Relaxed structures from a DFT study of these cases:
- an O dangling bond (backed by two Al) with added H near the interface of amorphous Al2O3 on monolayer MoS2
- an O dangling bond (backed by two Al) near the interface of amorphous Al2O3 on monolayer MoS2

They can include metastable forms and reference structures, such as a clean host or a free molecule. Learned potentials proposed many of the starting structures, and made any amorphous part.

A periodic cell (Al60H8Mo16O94S32, charge +2), relaxed in r2SCAN+rVV10:
210
Lattice="12.6898 0 0 0 10.9897 0 0 0 19.6064" pbc="T T T"
S 3.692 1.503 1.543
S 6.865 1.502 1.549
S 5.278 4.244 1.545
S 11.627 4.244 1.547
S 0.52 6.99 1.528
S 3.703 6.986 1.532
S 6.866 6.992 1.547
S 10.029 7 1.545
S 2.116 9.738 1.545
S 5.285 9.742 1.544
S 8.449 9.745 1.549
S 0.496 1.508 1.621
S 10.035 1.497 1.559
S 2.102 4.247 1.572
S 8.449 4.245 1.552
S 11.597 9.744 1.556
Mo 2.113 0.583 3.102
Mo 5.275 0.587 3.1
Mo 8.443 0.583 3.108
Mo 11.611 0.573 3.126
Mo 0.516 3.35 3.14
Mo 3.695 3.333 3.109
Mo 6.861 3.333 3.106
Mo 10.038 3.336 3.108
Mo 2.112 6.086 3.091
Mo 5.279 6.073 3.098
Mo 8.448 6.077 3.101
Mo 11.621 6.084 3.091
Mo 0.506 8.82 3.081
Mo 3.705 8.812 3.089
Mo 6.867 8.828 3.099
Mo 10.029 8.829 3.111
S 3.697 1.495 4.649
S 11.613 4.27 4.639
S 0.523 6.999 4.639
S 10.037 6.997 4.648
S 2.104 9.71 4.606
S 0.524 1.496 4.669
S 6.857 1.501 4.662
S 10.03 1.502 4.659
S 5.28 4.248 4.662
S 8.447 4.248 4.661
S 2.12 4.273 4.661
S 3.699 6.991 4.653
S 6.861 6.996 4.653
S 5.278 9.741 4.651
S 8.444 9.742 4.665
S 11.623 9.723 4.662
H 1.888 10.617 6.579
H 8.304 7.041 6.774
H 9.139 2.36 7.206
H 3.255 2.371 7.281
O 2.273 2.673 7.296
O 11.36 3.601 7.301
O 2.292 10.935 7.397
O 10.545 9.217 7.646
O 4.722 2.08 7.738
O 11.64 6.657 7.662
O 8.509 6.95 7.715
O 12.357 0.696 7.792
O 0.756 8.958 7.822
O 9.494 1.786 7.893
O 6.643 4.604 7.993
O 1.066 5.4 8.022
O 3.843 4.829 8.079
Al 11.996 4.977 8.105
Al 1.366 1.351 8.162
Al 11.34 2.133 8.221
Al 10.219 7.612 8.185
Al 12.012 9.941 8.196
Al 0.785 7.208 8.278
O 2.727 7.622 8.287
Al 5.242 3.651 8.382
Al 2.179 4.091 8.432
O 4.539 9.932 8.425
Al 2.548 9.428 8.454
Al 7.116 6.122 8.614
O 5.608 7.178 8.575
Al 5.159 0.656 8.677
Al 3.947 6.455 8.751
O 6.823 1.129 9.103
O 0.486 2.801 9.096
Al 8.532 1.478 9.38
Al 5.526 8.769 9.373
O 2.347 1.146 9.625
O 11.551 4.918 9.836
O 10.092 7.309 9.891
O 10.912 2.008 9.978
O 0.235 7.38 9.977
O 12.024 9.974 9.987
O 9.363 0.115 10.144
O 2.586 3.793 10.128
O 5.224 3.429 10.174
O 6.889 9.399 10.24
O 2.163 9.707 10.217
O 7.593 6.246 10.315
O 4.848 0.603 10.482
O 3.678 6.2 10.504
Al 1.555 2.412 10.605
O 8 2.634 10.635
Al 11.692 3.41 10.731
Al 11.199 0.348 10.805
Al 11.519 6.502 10.754
Al 3.123 0.21 10.943
Al 6.186 1.971 10.858
O 4.651 8.604 10.895
Al 0.59 8.903 10.898
Al 3.959 4.49 11.093
Al 8.232 10.173 11.077
Al 8.915 7.226 11.319
O 0.184 0.948 11.361
Al 3.422 7.586 11.636
O 0.447 3.282 11.8
Al 6.814 5.677 11.786
Al 5.624 9.994 11.752
O 9.162 8.912 11.851
O 7.043 0.233 11.99
O 2.587 1.719 12.115
Al 8.797 3.191 12.076
O 10.501 3.64 12.054
O 10.227 6.324 12.102
O 1.762 7.983 12.125
O 12.553 5.755 12.231
O 5.295 5.011 12.267
O 12.049 8.471 12.29
O 3.908 10.41 12.415
O 10.641 10.899 12.489
O 5.853 2.337 12.621
O 2.847 4.428 12.62
O 7.681 4.388 12.701
O 7.713 6.87 12.743
Al 0.761 1.573 12.909
Al 10.559 9.178 13.037
Al 0.979 4.477 13.077
Al 10.917 5.044 13.114
Al 0.461 7.221 13.121
O 8.804 1.864 13.207
O 6.193 9.073 13.201
O 4.003 7.165 13.321
Al 7.065 1.301 13.62
Al 3.195 2.755 13.595
Al 10.304 1.111 13.706
Al 6.064 3.878 13.685
O 1.406 0.073 13.793
Al 3.145 10.864 13.874
Al 3.36 5.638 14.02
O 11.994 1.598 14.067
O 1.458 2.905 14.111
Al 8.073 5.811 14.121
O 1.539 5.927 14.132
Al 4.897 8.428 14.181
O 12.16 4.404 14.296
O 9.616 4.913 14.33
O 4.314 3.941 14.473
O 9.448 8.708 14.474
O 3.729 1.346 14.649
O 12.081 7.2 14.646
O 6.854 2.675 14.825
O 6.522 5.317 14.82
Al 7.484 9.181 14.765
O 6.946 10.949 14.804
O 3.634 9.527 14.934
O 11.702 9.795 14.873
Al 0.235 0.02 15.092
O 9.772 0.485 15.216
Al 12.576 2.888 15.373
O 6.016 8.287 15.514
Al 0.045 5.699 15.656
O 8.424 6.657 15.74
O 3.615 5.909 15.831
Al 10.101 7.185 15.774
Al 9.901 4.411 16.041
Al 12.526 8.426 15.968
Al 10.024 9.854 16.019
O 10.789 2.879 16.212
Al 4.423 4.382 16.238
O 1.11 9.703 16.245
O 0.485 1.349 16.255
Al 4.071 1.494 16.401
O 10.999 5.738 16.409
O 8.239 9.686 16.442
O 0.667 4.169 16.465
Al 2.858 9.574 16.513
Al 7.016 2.818 16.592
Al 7.08 5.578 16.611
O 0.956 7.065 16.607
Al 7.056 0.082 16.651
Al 9.841 1.46 16.676
O 3.349 3.072 16.821
O 8.328 4.199 16.787
O 10.892 8.413 16.766
O 5.726 1.375 16.885
O 8.154 1.501 17.146
O 5.9 4.151 17.067
Al 2.618 6.665 17.129
O 3.008 0.251 17.197
Al 5.553 8.141 17.205
O 3.622 8.195 17.341
O 10.579 0.066 17.477
Al 1.955 3.873 17.61
Al 1.348 0.817 17.67
O 6.315 6.72 17.712
O 5.939 9.855 17.702
H 11.316 10.941 18.096
O 2.564 5.347 18.244
H 5.349 10.336 18.292
O 1.507 2.401 18.555
H 0.454 9.899 18.741
O 0.421 10.857 18.786
H 0.971 2.425 19.362

A periodic cell (Al60H8Mo16O94S32), relaxed in r2SCAN+rVV10:
210
Lattice="12.6898 0 0 0 10.9897 0 0 0 19.6064" pbc="T T T"
S 3.658 1.586 1.529
S 6.824 1.585 1.527
S 9.996 1.584 1.529
S 5.237 4.328 1.53
S 8.408 4.332 1.521
S 11.594 4.332 1.516
S 0.489 7.081 1.5
S 3.667 7.071 1.517
S 6.822 7.077 1.53
S 9.987 7.089 1.516
S 2.088 9.822 1.534
S 5.245 9.823 1.526
S 8.408 9.827 1.526
S 11.557 9.827 1.534
S 0.461 1.593 1.598
S 2.065 4.327 1.551
Mo 2.076 0.67 3.089
Mo 5.241 0.666 3.086
Mo 8.408 0.668 3.084
Mo 11.572 0.66 3.1
Mo 0.479 3.436 3.115
Mo 3.655 3.414 3.097
Mo 6.826 3.416 3.088
Mo 10.002 3.426 3.078
Mo 2.074 6.17 3.074
Mo 5.24 6.156 3.091
Mo 8.412 6.161 3.079
Mo 11.587 6.174 3.058
Mo 0.471 8.907 3.065
Mo 3.67 8.895 3.081
Mo 6.83 8.912 3.087
Mo 9.991 8.914 3.091
S 3.658 1.576 4.643
S 6.825 1.584 4.647
S 9.993 1.595 4.637
S 8.417 4.332 4.644
S 11.576 4.372 4.621
S 0.481 7.083 4.625
S 3.655 7.072 4.646
S 6.829 7.077 4.644
S 10.004 7.079 4.631
S 2.062 9.8 4.603
S 5.243 9.824 4.646
S 11.587 9.816 4.646
S 0.479 1.585 4.657
S 5.242 4.326 4.653
S 2.074 4.356 4.654
S 8.41 9.83 4.652
H 1.894 10.677 6.584
H 8.287 7.039 6.767
H 8.963 2.165 7.081
H 3.184 2.382 7.301
O 11.358 3.554 7.325
O 2.214 2.689 7.35
O 2.226 10.956 7.45
O 10.514 9.193 7.646
O 11.63 6.629 7.676
O 8.486 6.945 7.711
O 12.305 0.694 7.83
O 9.37 1.738 7.842
O 4.679 2.101 7.791
O 0.721 8.943 7.853
O 6.623 4.606 8.028
O 1.053 5.393 8.046
Al 11.173 2.061 8.129
O 3.827 4.849 8.117
Al 11.987 4.94 8.099
Al 1.307 1.373 8.227
Al 10.206 7.593 8.168
Al 11.964 9.917 8.21
Al 0.752 7.193 8.292
O 2.699 7.628 8.334
Al 5.216 3.667 8.411
O 4.488 9.958 8.435
Al 2.171 4.106 8.478
Al 2.483 9.435 8.473
Al 7.092 6.134 8.609
O 5.581 7.187 8.583
Al 5.095 0.674 8.714
Al 3.924 6.469 8.792
O 6.767 1.157 9.148
O 0.513 2.834 9.217
Al 8.488 1.478 9.383
Al 5.474 8.783 9.356
O 2.368 1.166 9.649
O 11.563 4.877 9.835
O 10.871 1.978 9.9
O 10.097 7.25 9.876
O 0.225 7.355 10.004
O 11.977 9.937 9.998
O 9.325 0.112 10.111
O 5.229 3.453 10.212
O 2.621 3.846 10.172
O 6.833 9.434 10.204
O 2.109 9.715 10.241
O 7.576 6.267 10.314
O 4.83 0.58 10.541
Al 1.638 2.453 10.647
O 8.002 2.64 10.642
Al 11.8 3.317 10.639
O 3.702 6.226 10.561
Al 11.515 6.44 10.736
Al 11.21 0.353 10.78
Al 6.182 2.009 10.865
O 4.596 8.635 10.875
Al 0.55 8.897 10.906
Al 3.067 0.197 10.977
Al 8.198 10.166 11.025
Al 3.987 4.521 11.141
Al 8.935 7.198 11.287
O 0.163 0.949 11.367
Al 3.418 7.616 11.692
Al 5.547 10.056 11.698
O 0.493 3.282 11.83
Al 6.833 5.696 11.799
O 9.15 8.899 11.765
O 7.056 0.213 12.017
O 10.571 3.566 11.997
O 2.613 1.74 12.125
Al 8.851 3.188 12.056
O 10.212 6.253 12.096
O 12.554 5.731 12.244
O 1.738 7.968 12.165
O 5.331 5.026 12.313
O 12.015 8.458 12.316
O 3.845 10.394 12.437
O 10.609 10.927 12.452
O 5.881 2.354 12.637
O 2.875 4.445 12.68
O 7.739 4.408 12.673
O 7.74 6.9 12.745
Al 0.77 1.563 12.894
Al 10.519 9.226 12.987
Al 1.005 4.455 13.092
Al 10.966 4.958 13.073
Al 0.412 7.202 13.129
O 6.09 9.099 13.12
O 8.823 1.881 13.214
O 4.014 7.175 13.385
Al 7.098 1.324 13.622
Al 3.227 2.747 13.632
Al 10.308 1.098 13.719
Al 6.102 3.903 13.715
O 1.432 0.06 13.778
Al 3.164 10.815 13.943
O 12.01 1.552 14.066
O 1.491 2.872 14.13
Al 3.349 5.658 14.093
Al 8.196 5.791 14.067
O 1.51 5.926 14.165
O 12.196 4.34 14.295
O 9.683 4.778 14.308
Al 4.965 8.382 14.289
O 9.289 8.99 14.326
Al 7.472 9.247 14.316
O 4.35 3.964 14.528
O 3.761 1.329 14.664
O 11.957 7.101 14.666
O 6.88 2.68 14.834
O 6.654 5.326 14.819
O 11.672 9.739 14.823
O 7.042 10.947 14.803
O 3.735 9.508 15.028
Al 0.237 10.945 15.058
O 9.764 0.463 15.229
Al 12.629 2.812 15.374
O 6.342 8.267 15.385
O 8.653 6.647 15.62
Al 0.104 5.597 15.659
Al 10.338 6.962 15.825
O 3.602 5.939 15.893
Al 10.003 9.784 15.946
Al 9.969 4.274 16.013
Al 12.538 8.385 15.961
O 1.115 9.646 16.098
O 0.502 1.277 16.24
O 10.854 2.772 16.229
Al 4.428 4.417 16.306
Al 4.086 1.476 16.424
O 0.734 4.082 16.449
O 11.097 5.534 16.493
Al 7.042 2.811 16.6
Al 7.232 5.526 16.585
O 0.874 6.981 16.592
Al 2.829 9.527 16.572
O 8.289 9.605 16.648
Al 7.085 0.103 16.652
Al 9.891 1.377 16.716
O 10.883 8.349 16.714
O 8.4 4.132 16.76
O 5.756 1.386 16.865
O 3.405 3.062 16.866
Al 7.035 8.36 17.027
O 5.959 4.217 17.066
O 3.001 0.243 17.18
O 8.191 1.484 17.151
Al 2.544 6.692 17.225
O 10.624 10.95 17.448
Al 1.979 3.829 17.644
O 3.191 8.244 17.603
Al 1.355 0.792 17.674
O 6.971 6.815 17.712
O 6.165 9.819 17.688
H 5.316 9.869 18.135
H 11.368 10.78 18.054
O 2.551 5.306 18.261
O 1.507 2.359 18.553
O 0.398 10.758 18.673
H 0.709 9.918 19.016
H 1.038 2.351 19.409
